Relaxed structures from a DFT study of these cases:
- a regular Sn-Al bond with added H near the interface of amorphous Al2O3 on SnO(001)
- a regular Sn-Al bond near the interface of amorphous Al2O3 on SnO(001)

They can include metastable forms and reference structures, such as a clean host or a free molecule. Learned potentials proposed many of the starting structures, and made any amorphous part.

A periodic cell (Al50HO123Sn48, charge -1), relaxed in r2SCAN+rVV10:
222
Lattice="10.7281 0 0 0 10.7281 0 0 0 28.4067" pbc="T T T"
Sn 7.126 1.943 1.7
Sn 1.792 1.991 1.74
Sn 4.565 4.583 1.702
Sn 9.983 4.714 1.673
Sn 7.183 7.353 1.678
Sn 9.743 10.097 1.684
Sn 1.859 7.397 1.855
Sn 4.337 9.952 1.882
O 8.584 3.356 2.733
O 5.947 5.921 2.834
O 3.262 5.975 2.838
O 8.63 6.043 2.815
O 0.388 8.773 2.823
O 5.701 0.556 2.862
O 0.346 0.714 2.866
O 3.22 3.291 2.928
O 0.528 3.396 2.947
O 0.594 6.085 2.942
O 5.753 8.597 2.879
O 8.442 8.727 2.894
O 3.008 0.617 2.993
O 8.37 0.694 2.975
O 5.898 3.238 2.961
O 3.065 8.633 3.168
Sn 9.809 2.046 4.016
Sn 7.283 4.64 3.973
Sn 9.847 7.395 4.008
Sn 7.097 10.012 4.049
Sn 4.479 1.946 4.081
Sn 1.896 4.662 4.06
Sn 4.551 7.236 4.079
Sn 1.648 10.067 4.107
Sn 9.956 4.618 6.545
Sn 1.808 1.905 6.56
Sn 7.17 1.901 6.553
Sn 4.592 4.546 6.554
Sn 1.856 7.272 6.556
Sn 7.222 7.273 6.552
Sn 4.43 9.911 6.562
Sn 9.79 9.979 6.557
O 8.59 3.269 7.634
O 0.434 8.632 7.639
O 3.076 0.527 7.718
O 5.762 0.526 7.656
O 0.4 0.587 7.683
O 3.224 3.209 7.679
O 0.537 3.27 7.737
O 3.263 5.894 7.66
O 5.951 5.891 7.699
O 0.589 5.951 7.738
O 8.628 5.955 7.683
O 5.804 8.575 7.675
O 8.439 0.59 7.752
O 5.906 3.209 7.773
O 3.127 8.571 7.785
O 8.489 8.632 7.752
Sn 9.854 1.927 8.845
Sn 1.912 4.58 8.848
Sn 7.279 4.579 8.844
Sn 4.494 1.86 8.857
Sn 4.543 7.223 8.852
Sn 9.905 7.288 8.852
Sn 1.75 9.937 8.857
Sn 7.114 9.944 8.861
Sn 1.823 1.764 11.311
Sn 4.673 4.479 11.324
Sn 9.986 4.475 11.301
Sn 7.177 1.825 11.396
Sn 1.957 7.197 11.354
Sn 7.199 7.23 11.358
Sn 4.443 9.838 11.42
Sn 9.792 9.94 11.381
O 3.287 3.091 12.336
O 8.617 3.197 12.433
O 3.331 5.798 12.43
O 8.685 5.887 12.402
O 0.45 8.537 12.426
O 3.072 0.448 12.528
O 0.386 0.505 12.478
O 5.755 0.48 12.504
O 0.58 3.16 12.467
O 6.016 5.831 12.493
O 0.65 5.852 12.477
O 5.839 8.527 12.526
O 8.424 0.494 12.589
O 5.934 3.162 12.612
O 8.518 8.538 12.625
O 3.153 8.473 12.653
Sn 9.946 7.194 13.439
Sn 1.997 4.418 13.554
Sn 4.476 1.814 13.68
Sn 9.892 1.858 13.716
Sn 7.322 4.513 13.674
Sn 4.567 7.133 13.736
Sn 7.128 9.892 13.747
Sn 1.742 9.891 13.755
O 10.479 4.522 15.631
H 10.064 9.841 15.582
Al 10.433 6.443 15.92
O 1.591 6.16 16.009
O 3.057 8.75 16.413
Al 1.367 4.471 16.548
O 0.115 7.93 16.85
O 8.881 6.026 16.858
Al 1.899 7.609 16.95
O 2.618 3.47 17.065
Al 9.494 4.388 17.11
Al 9.82 9.4 17.196
O 8.718 0.195 17.314
O 0.482 1.76 17.302
O 8.56 3.019 17.588
Al 3.805 9.771 17.574
O 5.773 4.11 17.653
Al 2.129 2.011 17.825
O 8.279 8.615 17.767
O 3.297 0.684 17.876
Al 9.615 1.575 17.865
O 0.267 4.732 18.04
O 5.59 9.437 17.961
Al 7.277 10.249 18.126
Al 8.377 6.947 18.281
Al 6.89 3.017 18.366
O 4.392 6.7 18.502
O 6.598 1.286 18.698
O 1.789 7.062 18.665
O 6.792 6.71 18.899
Al 5.73 5.221 19
Al 5.538 7.943 18.966
O 10.652 9.503 19.031
O 3.007 9.311 19.101
Al 0.478 5.948 19.337
O 9.436 6.239 19.523
O 9.528 1.285 19.584
O 2.155 1.954 19.683
Al 3.212 6.193 19.689
Al 2.96 0.279 19.809
O 7.04 4.118 19.794
Al 1.434 8.657 19.808
O 7.612 10.128 19.911
O 1.852 5.037 20.212
Al 9.497 10.127 20.297
Al 6.371 0.8 20.436
O 4.552 5.171 20.431
O 4.503 0.594 20.65
O 0.513 7.333 20.728
O 5.648 8.417 20.703
Al 2.054 3.329 20.804
O 1.804 10.018 21.044
Al 9.931 2.051 21.058
O 2.98 7.328 21.074
O 8.909 8.504 21.228
Al 9.378 6.723 21.296
O 6.197 2.314 21.412
Al 7.198 3.908 21.55
Al 7.209 9.033 21.493
O 0.53 3.068 21.599
O 9.999 0.409 21.775
O 3.518 3.192 21.802
O 8.802 3.178 21.817
Al 4.577 1.815 21.948
O 7.837 5.834 21.872
Al 4.426 7.93 21.906
Al 1.471 6.458 22.02
O 6.827 10.702 22.075
Al 4.308 4.876 22.211
O 10.548 5.621 22.294
Al 2.039 9.487 22.694
O 4.971 6.518 22.753
Al 10.072 3.945 22.89
O 2.591 5.308 22.896
O 3.806 9.237 22.941
O 5.984 4.337 23
Al 6.719 6.376 23.126
O 6.911 8.267 23.077
O 1.436 7.864 23.204
Al 10.459 0.585 23.472
O 4.355 1.095 23.543
Al 7.363 0.621 23.585
O 1.314 10.623 23.813
O 10.435 2.297 23.918
O 7.263 2.276 24.109
O 8.925 10.69 24.109
O 9.095 4.427 24.324
Al 4.632 9.997 24.323
O 3.966 3.688 24.646
Al 2.621 4.836 24.614
Al 5.836 3.368 24.652
O 7.132 6.649 24.837
O 6.386 10.413 24.8
Al 1.414 7.459 24.906
Al 6.914 8.461 24.879
Al 3.705 1.849 25.078
O 1.042 4.301 25.192
O 5.11 8.421 25.231
Al 8.366 2.998 25.391
O 2.855 6.451 25.395
O 10.646 6.731 25.456
Al 0.448 2.539 25.556
O 3.568 10.618 25.612
O 2.063 1.84 25.673
Al 10.066 5.035 25.688
Al 1.649 0.009 25.781
O 1.395 8.921 25.796
O 5.266 2.047 25.873
O 6.959 4.037 25.878
Al 9.074 10.613 25.896
O 10.668 0.599 26
O 8.454 8.874 26.023
Al 7.042 5.72 26.331
Al 4.295 7.213 26.267
Al 6.293 0.75 26.4
O 7.995 1.19 26.409
O 9.819 3.331 26.435
Al 9.573 7.559 26.668
O 8.746 5.983 26.858
O 5.518 6.23 26.972
O 3.401 8.243 27.412
Al 3.861 9.997 27.357
Al 1.582 8.691 27.58
O 5.497 10.517 27.57
O 2.116 10.407 27.686
O 10.671 8.138 27.891

A periodic cell (Al50HO123Sn48, charge -1), relaxed in r2SCAN+rVV10:
222
Lattice="10.7281 0 0 0 10.7281 0 0 0 28.4067" pbc="T T T"
Sn 7.315 2.071 1.6
Sn 4.744 4.701 1.613
Sn 10.197 4.86 1.591
Sn 7.344 7.485 1.585
Sn 9.912 10.229 1.622
Sn 1.99 2.115 1.684
Sn 4.453 10.069 1.836
Sn 1.989 7.531 1.864
O 8.798 3.49 2.609
O 5.862 0.67 2.74
O 6.124 6.04 2.742
O 3.43 6.115 2.734
O 8.806 6.182 2.692
O 0.525 0.852 2.786
O 5.889 8.72 2.78
O 0.52 8.92 2.815
O 8.578 8.853 2.799
O 8.543 0.83 2.889
O 3.43 3.422 2.863
O 6.115 3.352 2.87
O 0.745 3.527 2.868
O 0.754 6.207 2.931
O 3.181 0.757 2.963
O 3.196 8.75 3.144
Sn 9.993 2.189 3.926
Sn 7.483 4.766 3.866
Sn 4.688 2.076 4.006
Sn 2.094 4.78 4.003
Sn 4.733 7.351 4
Sn 9.979 7.523 3.951
Sn 7.254 10.145 3.951
Sn 1.805 10.218 4.073
Sn 7.389 2.046 6.427
Sn 2.03 2.084 6.425
Sn 4.834 4.708 6.425
Sn 10.194 4.769 6.412
Sn 2.138 7.447 6.427
Sn 7.493 7.416 6.411
Sn 4.688 10.078 6.427
Sn 10.038 10.133 6.426
O 0.633 0.758 7.539
O 3.441 3.391 7.538
O 8.807 3.412 7.486
O 6.223 6.035 7.542
O 3.541 6.078 7.538
O 6.093 8.736 7.502
O 0.719 8.808 7.497
O 3.314 0.714 7.552
O 5.994 0.677 7.553
O 8.672 0.729 7.601
O 0.755 3.438 7.61
O 6.121 3.36 7.639
O 0.855 6.114 7.562
O 8.896 6.1 7.562
O 8.773 8.763 7.611
O 3.416 8.751 7.656
Sn 4.716 2.03 8.724
Sn 10.082 2.084 8.71
Sn 7.524 4.727 8.712
Sn 2.156 4.756 8.711
Sn 4.844 7.393 8.714
Sn 10.19 7.442 8.707
Sn 2.016 10.121 8.708
Sn 7.379 10.083 8.724
Sn 2.062 2.03 11.136
Sn 10.241 4.653 11.126
Sn 2.394 7.406 11.085
Sn 10.123 10.105 11.098
Sn 7.4 2.003 11.22
Sn 4.953 4.683 11.201
Sn 7.651 7.353 11.214
Sn 4.811 10.051 11.224
O 0.942 8.786 12.011
O 1.062 6.017 12.07
O 0.65 0.706 12.237
O 3.461 3.363 12.223
O 8.696 0.636 12.297
O 3.346 0.687 12.273
O 8.824 3.327 12.253
O 6.387 6.009 12.34
O 9.092 6.013 12.34
O 3.711 6.056 12.337
O 6.279 8.698 12.29
O 6.034 0.638 12.414
O 6.119 3.318 12.431
O 0.765 3.364 12.365
O 8.991 8.705 12.403
O 3.585 8.72 12.457
Sn 10.504 7.407 13.263
Sn 2.225 4.708 13.399
Sn 2.067 10.075 13.432
Sn 4.712 2.016 13.514
Sn 10.119 2.009 13.484
Sn 4.978 7.365 13.544
Sn 7.514 10.024 13.513
Sn 7.638 4.697 13.556
H 8.745 6.827 14.868
O 10.2 4.408 15.678
Al 9.991 6.427 15.867
O 1.161 6.115 16.138
O 2.803 8.643 16.484
Al 1.072 4.412 16.58
O 10.535 8.088 16.7
O 2.291 3.304 16.951
Al 1.556 7.585 16.966
O 8.702 5.867 17.114
Al 9.297 4.229 17.187
O 0.311 1.405 17.385
O 8.612 10.641 17.37
O 8.38 2.816 17.629
Al 3.607 9.631 17.623
Al 9.604 9.166 17.689
Al 1.936 1.857 17.815
O 5.537 3.902 17.764
O 3.153 0.563 17.929
Al 9.439 1.376 17.932
O 5.407 9.277 18.025
O 8.062 8.403 18.078
O 0.056 4.499 18.157
Al 7.079 10.082 18.243
Al 6.72 2.85 18.433
O 4.148 6.567 18.55
Al 8.132 6.711 18.514
O 1.475 6.995 18.702
O 6.456 1.11 18.759
O 6.526 6.515 19.043
Al 5.307 7.787 19.039
Al 5.51 5.026 19.093
O 2.84 9.193 19.176
O 10.471 9.329 19.255
Al 0.273 5.776 19.411
O 9.329 1.13 19.663
O 1.995 1.846 19.698
O 9.254 6.067 19.707
Al 2.804 0.172 19.85
Al 3.009 6.062 19.75
O 6.882 3.966 19.858
Al 1.331 8.481 19.967
O 7.445 10.008 20.029
O 1.679 4.909 20.247
Al 6.206 0.674 20.524
O 4.346 5.041 20.506
Al 9.313 9.991 20.499
O 4.341 0.483 20.71
Al 1.886 3.198 20.838
O 5.46 8.302 20.767
O 0.335 7.191 20.861
Al 9.764 1.938 21.114
O 2.784 7.238 21.108
O 1.66 9.902 21.137
Al 9.231 6.599 21.45
O 8.732 8.384 21.374
O 6.032 2.196 21.481
O 0.362 2.957 21.636
Al 7.043 3.79 21.626
Al 7.013 8.907 21.581
O 9.855 0.318 21.881
O 3.337 3.063 21.863
O 8.641 3.052 21.901
Al 4.407 1.697 22.017
O 7.671 5.706 21.97
Al 4.244 7.814 21.972
Al 1.287 6.341 22.144
O 6.651 10.584 22.166
Al 4.128 4.741 22.291
O 10.39 5.492 22.438
O 4.785 6.393 22.806
Al 1.892 9.388 22.791
Al 9.913 3.809 22.988
O 2.425 5.191 22.973
O 3.654 9.123 23.014
O 5.813 4.22 23.067
O 6.713 8.14 23.149
Al 6.532 6.253 23.203
O 1.296 7.759 23.302
Al 10.326 0.492 23.579
O 4.199 0.983 23.611
Al 7.218 0.519 23.657
O 1.177 10.523 23.903
O 10.322 2.206 23.992
O 7.111 2.173 24.182
O 8.781 10.59 24.181
O 8.938 4.3 24.42
Al 4.489 9.886 24.392
Al 5.682 3.26 24.725
O 3.811 3.58 24.707
Al 2.466 4.729 24.701
O 6.98 6.532 24.903
O 6.245 10.306 24.861
Al 1.266 7.356 25.009
Al 6.765 8.346 24.951
Al 3.553 1.734 25.15
O 0.895 4.199 25.292
O 4.966 8.311 25.282
Al 8.208 2.885 25.492
O 2.712 6.344 25.472
O 10.495 6.623 25.538
Al 0.307 2.439 25.649
O 3.432 10.519 25.683
O 1.919 1.737 25.761
Al 9.915 4.926 25.777
O 5.117 1.942 25.938
O 1.251 8.819 25.891
Al 1.512 10.632 25.88
O 6.798 3.928 25.959
Al 8.932 10.501 25.968
O 10.523 0.496 26.055
O 8.31 8.764 26.086
Al 4.157 7.118 26.33
Al 6.161 0.65 26.439
Al 6.896 5.612 26.404
O 7.86 1.096 26.461
O 9.67 3.218 26.526
Al 9.426 7.452 26.757
O 8.597 5.87 26.932
O 5.379 6.14 27.04
Al 3.737 9.909 27.437
O 3.286 8.161 27.46
O 5.402 10.386 27.593
Al 1.454 8.589 27.685
O 1.984 10.316 27.757
O 10.529 8.034 27.969

A periodic cell (Al50HO123Sn48, charge +1), relaxed in r2SCAN+rVV10:
222
Lattice="10.7281 0 0 0 10.7281 0 0 0 28.4067" pbc="T T T"
Sn 9.968 4.728 1.631
Sn 7.154 7.346 1.64
Sn 9.713 10.107 1.642
Sn 7.106 1.932 1.663
Sn 1.776 2.017 1.698
Sn 4.548 4.591 1.662
Sn 1.837 7.426 1.835
Sn 4.31 9.958 1.866
O 8.571 3.351 2.681
O 0.322 0.742 2.819
O 5.925 5.914 2.819
O 3.241 5.999 2.797
O 8.609 6.038 2.79
O 5.723 8.588 2.85
O 0.356 8.803 2.804
O 5.677 0.547 2.852
O 5.884 3.228 2.925
O 3.207 3.317 2.906
O 0.514 3.425 2.922
O 0.574 6.117 2.918
O 8.411 8.724 2.853
O 2.983 0.645 2.966
O 8.345 0.69 2.959
O 3.033 8.658 3.166
Sn 7.271 4.628 3.927
Sn 4.459 1.958 4.042
Sn 9.789 2.061 3.966
Sn 1.881 4.687 4.018
Sn 4.528 7.237 4.043
Sn 9.817 7.407 3.966
Sn 7.073 10.003 4.011
Sn 1.612 10.101 4.067
Sn 7.141 1.873 6.489
Sn 1.795 1.951 6.499
Sn 4.577 4.55 6.5
Sn 9.945 4.639 6.484
Sn 7.185 7.242 6.496
Sn 1.812 7.315 6.504
Sn 4.383 9.921 6.504
Sn 9.746 9.984 6.496
O 5.724 0.496 7.631
O 0.363 0.633 7.611
O 8.583 3.25 7.552
O 3.238 5.929 7.592
O 5.751 8.548 7.612
O 0.378 8.675 7.629
O 3.041 0.568 7.679
O 8.4 0.573 7.742
O 3.218 3.248 7.664
O 5.901 3.18 7.732
O 0.53 3.317 7.713
O 5.927 5.864 7.701
O 8.607 5.934 7.666
O 0.561 6.004 7.72
O 8.438 8.608 7.703
O 3.072 8.61 7.771
Sn 4.473 1.864 8.805
Sn 9.828 1.939 8.751
Sn 7.271 4.542 8.781
Sn 1.902 4.624 8.793
Sn 4.5 7.229 8.777
Sn 9.863 7.303 8.799
Sn 7.062 9.914 8.796
Sn 1.703 9.989 8.797
Sn 9.913 4.311 11.14
Sn 6.976 7.186 11.214
Sn 9.771 10.124 11.196
Sn 7.114 1.747 11.345
Sn 1.85 1.869 11.276
Sn 4.688 4.445 11.312
Sn 2.067 7.221 11.263
Sn 4.345 9.872 11.387
O 0.345 0.663 12.336
O 8.615 3.082 12.321
O 8.711 5.72 12.303
O 0.308 8.746 12.326
O 3.298 3.139 12.399
O 3.356 5.84 12.356
O 8.337 8.424 12.406
O 5.697 8.477 12.434
O 5.708 0.421 12.512
O 3.015 0.494 12.546
O 0.579 3.297 12.465
O 6.02 5.785 12.536
O 0.746 6.062 12.515
O 8.392 0.413 12.559
O 5.949 3.102 12.606
O 3.034 8.522 12.689
Sn 9.881 7.217 12.902
Sn 1.998 4.507 13.549
Sn 9.88 1.893 13.642
Sn 7.335 4.456 13.636
Sn 7.066 9.806 13.639
Sn 4.471 1.814 13.714
Sn 4.514 7.141 13.736
Sn 1.668 9.949 13.686
H 9.69 7.259 14.66
O 10.486 4.65 15.596
O 1.543 6.301 16.047
Al 10.444 6.529 16.02
O 3.104 8.849 16.369
Al 1.394 4.566 16.524
O 0.123 8.217 16.67
O 8.923 6.075 16.929
O 2.612 3.513 17.007
Al 1.931 7.755 16.962
Al 9.522 4.397 17.081
O 8.894 0.064 17.292
O 0.554 1.693 17.274
O 8.628 2.985 17.546
O 5.813 4.062 17.649
Al 9.87 9.31 17.644
Al 3.876 9.83 17.559
Al 2.189 2.038 17.796
O 3.393 0.744 17.857
Al 9.697 1.544 17.869
O 0.283 4.773 18.01
O 8.311 8.554 17.959
O 5.651 9.431 17.959
Al 7.333 10.236 18.175
Al 6.959 2.993 18.362
Al 8.341 6.865 18.4
O 4.336 6.731 18.46
O 1.715 7.133 18.642
O 6.704 1.252 18.681
O 6.735 6.659 18.912
Al 5.739 5.153 19.012
Al 5.513 7.931 18.965
O 3.031 9.351 19.061
O 10.704 9.457 19.209
Al 0.49 5.943 19.373
O 9.584 1.274 19.587
O 9.447 6.198 19.591
O 2.189 1.967 19.655
Al 3.228 6.183 19.682
Al 3.001 0.302 19.809
O 7.086 4.097 19.788
Al 1.58 8.598 19.929
O 7.676 10.14 19.958
O 1.886 5.026 20.156
O 4.565 5.177 20.416
Al 6.419 0.803 20.458
Al 9.526 10.099 20.453
O 4.552 0.608 20.634
O 5.663 8.427 20.692
Al 2.084 3.328 20.795
O 0.533 7.3 20.772
O 2.979 7.389 21.014
Al 9.971 2.056 21.069
O 1.888 10.025 21.075
O 8.923 8.49 21.302
O 6.232 2.322 21.408
Al 9.393 6.703 21.369
Al 7.208 9.027 21.531
O 0.562 3.085 21.588
Al 7.234 3.91 21.567
O 10.046 0.429 21.824
O 3.552 3.193 21.783
O 8.835 3.177 21.823
O 7.841 5.829 21.889
Al 4.441 7.949 21.904
Al 4.61 1.816 21.956
Al 1.461 6.463 22.086
O 6.841 10.705 22.096
Al 4.325 4.865 22.215
O 10.561 5.615 22.351
O 4.964 6.516 22.723
Al 2.08 9.518 22.741
Al 10.091 3.931 22.931
O 2.607 5.312 22.882
O 5.998 4.346 23.001
O 3.838 9.241 22.956
Al 6.706 6.361 23.143
O 6.883 8.258 23.092
O 1.469 7.883 23.226
Al 10.479 0.602 23.541
O 4.369 1.1 23.546
Al 7.365 0.631 23.612
O 1.345 10.648 23.839
O 10.472 2.322 23.923
O 7.27 2.29 24.119
O 8.928 10.698 24.121
O 9.089 4.426 24.342
Al 4.648 9.998 24.35
O 3.975 3.696 24.631
Al 2.632 4.847 24.618
Al 5.843 3.374 24.67
O 7.121 6.643 24.849
O 6.394 10.418 24.821
Al 1.423 7.473 24.935
Al 6.912 8.456 24.901
Al 3.71 1.855 25.084
O 1.046 4.323 25.183
O 5.114 8.424 25.254
Al 8.365 3.004 25.426
O 2.865 6.459 25.397
O 10.648 6.745 25.466
Al 0.466 2.567 25.571
O 3.575 10.63 25.623
O 2.074 1.86 25.698
Al 10.062 5.05 25.7
Al 1.66 0.028 25.807
O 1.394 8.939 25.812
O 5.269 2.055 25.88
O 6.958 4.041 25.902
Al 9.071 10.617 25.91
O 10.668 0.612 25.971
O 8.449 8.879 26.031
Al 4.296 7.22 26.291
Al 6.295 0.762 26.423
O 7.999 1.205 26.42
Al 7.04 5.725 26.353
O 9.832 3.344 26.45
Al 9.571 7.57 26.679
O 8.748 5.993 26.867
O 5.519 6.237 26.998
O 3.396 8.255 27.423
Al 3.862 10.008 27.372
Al 1.578 8.707 27.596
O 5.499 10.526 27.589
O 2.114 10.425 27.695
O 10.659 8.165 27.903

A periodic cell (Al50HO123Sn48, charge -1), relaxed in r2SCAN+rVV10:
222
Lattice="10.7281 0 0 0 10.7281 0 0 0 28.4067" pbc="T T T"
Sn 9.958 4.715 1.649
Sn 7.093 1.95 1.679
Sn 1.76 2.014 1.716
Sn 4.539 4.606 1.679
Sn 7.137 7.36 1.655
Sn 9.681 10.101 1.663
Sn 1.814 7.422 1.843
Sn 4.281 9.983 1.879
O 8.564 3.349 2.7
O 5.653 0.576 2.836
O 0.298 0.725 2.807
O 5.914 5.938 2.824
O 3.227 6.012 2.796
O 8.597 6.039 2.773
O 5.688 8.613 2.833
O 0.326 8.78 2.797
O 3.2 3.321 2.895
O 5.877 3.255 2.926
O 0.508 3.406 2.926
O 0.561 6.096 2.908
O 8.38 8.724 2.874
O 2.96 0.648 2.979
O 8.324 0.687 2.952
O 3.006 8.67 3.141
Sn 9.778 2.049 3.99
Sn 7.259 4.645 3.95
Sn 1.869 4.681 4.037
Sn 9.796 7.396 3.986
Sn 7.043 10.017 4.031
Sn 4.448 1.975 4.063
Sn 4.508 7.257 4.057
Sn 1.585 10.091 4.085
Sn 1.777 1.92 6.521
Sn 7.144 1.893 6.516
Sn 4.582 4.561 6.513
Sn 9.944 4.613 6.516
Sn 1.787 7.288 6.517
Sn 7.16 7.263 6.516
Sn 4.335 9.925 6.522
Sn 9.697 9.971 6.52
O 5.693 0.531 7.579
O 0.329 0.596 7.582
O 3.228 3.229 7.623
O 8.596 3.246 7.588
O 3.231 5.916 7.582
O 8.599 5.942 7.623
O 0.331 8.632 7.584
O 5.7 8.572 7.592
O 3.003 0.549 7.706
O 8.369 0.57 7.744
O 5.91 3.215 7.715
O 0.542 3.276 7.709
O 5.923 5.889 7.682
O 0.558 5.955 7.71
O 8.386 8.617 7.726
O 3.02 8.597 7.754
Sn 4.467 1.877 8.816
Sn 9.828 1.915 8.808
Sn 1.906 4.594 8.81
Sn 7.266 4.569 8.813
Sn 4.474 7.233 8.809
Sn 9.838 7.282 8.82
Sn 7.009 9.934 8.819
Sn 1.656 9.953 8.819
Sn 1.839 1.772 11.305
Sn 10.004 4.442 11.272
Sn 4.728 4.471 11.329
Sn 1.907 7.206 11.319
Sn 7.043 7.263 11.34
Sn 9.656 9.949 11.333
Sn 7.116 1.727 11.395
Sn 4.324 9.854 11.374
O 0.284 0.527 12.332
O 5.55 0.578 12.266
O 8.704 5.804 12.339
O 5.532 8.399 12.303
O 0.253 8.548 12.324
O 3.347 3.107 12.355
O 8.699 3.141 12.409
O 3.336 5.817 12.358
O 0.655 3.171 12.48
O 6.037 5.795 12.533
O 0.665 5.866 12.466
O 2.931 0.448 12.614
O 6.019 3.153 12.601
O 8.354 0.466 12.687
O 8.312 8.414 12.676
O 2.913 8.481 12.708
Sn 9.875 7.152 13.369
Sn 2.054 4.45 13.523
Sn 4.503 1.756 13.65
Sn 7.378 4.487 13.636
Sn 9.913 1.866 13.661
Sn 4.498 7.188 13.684
Sn 1.576 9.883 13.7
Sn 7.598 9.828 14.146
H 9.355 9.665 14.726
O 10.511 4.563 15.613
Al 10.428 6.53 15.863
O 1.539 6.258 16.056
O 3.094 8.817 16.422
Al 1.398 4.533 16.509
O 0.129 8.177 16.691
O 8.956 6.068 16.902
Al 1.901 7.717 16.943
O 2.615 3.511 17.081
Al 9.545 4.396 17.078
O 8.88 0.084 17.319
O 0.574 1.631 17.325
O 8.64 2.992 17.578
Al 9.874 9.319 17.58
Al 3.874 9.806 17.578
O 5.813 4.062 17.669
Al 2.196 2.023 17.825
O 3.397 0.72 17.911
Al 9.702 1.549 17.88
O 8.314 8.563 17.931
O 0.292 4.713 18.047
O 5.654 9.427 17.984
Al 7.334 10.235 18.168
Al 6.967 2.999 18.367
Al 8.371 6.869 18.356
O 4.384 6.697 18.492
O 6.703 1.257 18.698
O 1.749 7.107 18.652
O 6.775 6.66 18.918
Al 5.743 5.168 19.013
Al 5.544 7.922 18.972
O 3.063 9.326 19.105
O 10.703 9.453 19.179
Al 0.499 5.923 19.348
O 9.584 1.264 19.603
O 9.46 6.209 19.577
O 2.199 1.954 19.693
Al 3.232 6.176 19.684
Al 3.017 0.288 19.816
O 7.088 4.097 19.803
Al 1.566 8.597 19.908
O 7.675 10.13 19.958
O 1.886 5.031 20.202
O 4.569 5.161 20.432
Al 9.536 10.104 20.425
Al 6.426 0.798 20.46
O 4.562 0.594 20.657
O 5.68 8.411 20.706
Al 2.094 3.323 20.812
O 0.54 7.299 20.77
O 2.993 7.362 21.038
Al 9.981 2.047 21.076
O 1.876 10.011 21.08
Al 9.416 6.705 21.349
O 8.94 8.492 21.298
O 6.241 2.312 21.425
Al 7.227 9.021 21.526
O 0.572 3.072 21.61
Al 7.243 3.903 21.568
O 10.052 0.418 21.826
O 3.559 3.183 21.808
O 8.845 3.168 21.832
O 7.863 5.823 21.893
Al 4.452 7.934 21.908
Al 4.62 1.806 21.968
Al 1.484 6.443 22.063
O 6.857 10.696 22.1
Al 4.338 4.86 22.221
O 10.575 5.606 22.347
O 4.984 6.509 22.737
Al 2.083 9.493 22.737
Al 10.104 3.926 22.928
O 2.623 5.3 22.899
O 6.012 4.337 23.012
O 3.846 9.229 22.961
Al 6.729 6.358 23.142
O 6.911 8.251 23.094
O 1.48 7.86 23.226
Al 10.495 0.585 23.536
Al 7.384 0.614 23.615
O 4.382 1.087 23.559
O 1.356 10.626 23.843
O 10.478 2.303 23.934
O 7.285 2.273 24.123
O 8.946 10.683 24.128
O 9.108 4.411 24.345
Al 4.657 9.984 24.358
Al 2.647 4.83 24.628
Al 5.858 3.359 24.674
O 3.991 3.679 24.652
O 7.144 6.633 24.849
O 6.408 10.403 24.821
Al 1.436 7.453 24.932
Al 6.927 8.446 24.899
Al 3.729 1.835 25.1
O 1.064 4.302 25.197
O 5.128 8.406 25.246
Al 8.384 2.986 25.424
O 2.877 6.442 25.407
O 10.66 6.726 25.461
Al 0.479 2.544 25.579
O 3.596 10.617 25.64
O 2.089 1.84 25.702
Al 10.079 5.031 25.705
Al 1.679 0.003 25.82
O 1.421 8.915 25.815
O 5.291 2.04 25.89
O 6.978 4.026 25.901
Al 9.091 10.6 25.918
O 10.687 0.593 25.983
O 8.462 8.863 26.027
Al 7.056 5.71 26.349
Al 4.31 7.21 26.291
Al 6.315 0.744 26.427
O 8.018 1.189 26.417
O 9.845 3.325 26.453
Al 9.581 7.552 26.674
O 8.763 5.974 26.862
O 5.53 6.216 26.98
O 3.419 8.241 27.428
Al 3.879 9.996 27.411
Al 1.594 8.681 27.61
O 5.529 10.494 27.581
O 2.12 10.405 27.693
O 10.667 8.153 27.884
